Relaxed structures: Zn0.25Cd0.75Se/MgSe on Zn0.25Cd0.75Se(001)

Each layer is strained to the substrate's lattice, and an alloy is one quasirandom cell.

A superlattice of the two layers (Cd17Mg24Se48Zn7), relaxed in r2SCAN:
96
Lattice="8.4825 0 0 0 8.4825 0 0 0 35.4785" pbc="T T T"
Cd 0.058 4.243 0.729
Cd 4.169 4.244 0.742
Zn 0.058 8.478 0.771
Cd 4.182 8.478 0.756
Se 6.47 8.467 2.108
Se 6.356 4.259 2.2
Se 2.015 8.476 2.309
Se 2.111 4.25 2.403
Zn 2.094 2.104 3.678
Cd 6.37 2.095 3.684
Zn 2.095 6.382 3.709
Cd 6.373 6.391 3.738
Se 0.108 2.121 5.12
Se 4.119 2.109 5.089
Se 4.108 6.369 5.143
Se 0.123 6.361 5.176
Cd 0.063 0.024 6.718
Cd 4.172 0.022 6.71
Cd 0.055 4.217 6.727
Cd 4.166 4.215 6.714
Se 6.36 0.003 8.198
Se 6.359 4.241 8.227
Se 2.119 0.113 8.367
Se 2.105 4.117 8.395
Zn 2.101 2.096 9.82
Cd 6.393 2.105 9.81
Cd 2.102 6.37 9.796
Cd 6.4 6.38 9.8
Se 4.127 2.119 11.211
Se 0.126 2.009 11.31
Se 4.242 6.36 11.319
Se 0.021 6.474 11.417
Zn 0.075 0.028 12.82
Cd 4.169 0.031 12.838
Cd 0.073 4.211 12.81
Cd 4.154 4.207 12.833
Se 6.479 0.034 14.152
Se 6.36 4.223 14.265
Se 2.007 0.011 14.397
Se 2.107 4.237 14.507
Cd 6.38 6.404 15.742
Zn 2.091 2.098 15.798
Cd 6.38 2.091 15.8
Zn 2.091 6.391 15.782
Se 4.125 2.099 17.21
Se 0.098 6.373 17.239
Se 4.135 6.389 17.183
Se 0.108 2.115 17.266
Mg 4.199 4.25 18.632
Mg 0.037 4.251 18.683
Mg 0.038 8.478 18.701
Mg 4.198 8.478 18.677
Se 6.346 4.245 20.074
Se 6.353 8.482 20.096
Se 2.133 4.247 20.165
Se 2.126 8.48 20.189
Mg 2.124 2.128 21.619
Mg 6.357 2.127 21.563
Mg 2.124 6.358 21.626
Mg 6.357 6.358 21.568
Se 8.466 2.123 23.047
Se 4.257 2.122 23.054
Se 4.258 6.361 23.058
Se 8.465 6.361 23.051
Mg 4.248 0.002 24.515
Mg 8.477 0.001 24.513
Mg 4.248 4.241 24.515
Mg 8.477 4.241 24.513
Se 2.123 0 25.969
Se 6.362 0 25.979
Se 2.122 4.241 25.964
Se 6.362 4.241 25.973
Mg 2.127 2.124 27.432
Mg 6.359 2.124 27.433
Mg 2.127 6.358 27.432
Mg 6.359 6.358 27.432
Se 0 2.126 28.879
Se 4.246 2.133 28.899
Se 4.246 6.348 28.899
Se 0 6.355 28.879
Mg 4.254 0 30.34
Mg 8.476 0 30.324
Mg 8.477 4.24 30.346
Mg 4.254 4.24 30.389
Se 2.117 0 31.76
Se 6.373 0 31.8
Se 2.101 4.239 31.814
Se 6.39 4.239 31.852
Mg 2.097 2.095 33.241
Mg 2.097 6.385 33.238
Mg 6.399 2.096 33.294
Mg 6.399 6.385 33.294
Se 4.221 6.365 34.645
Se 4.222 2.116 34.653
Se 0.034 1.996 34.773
Se 0.035 6.484 34.765
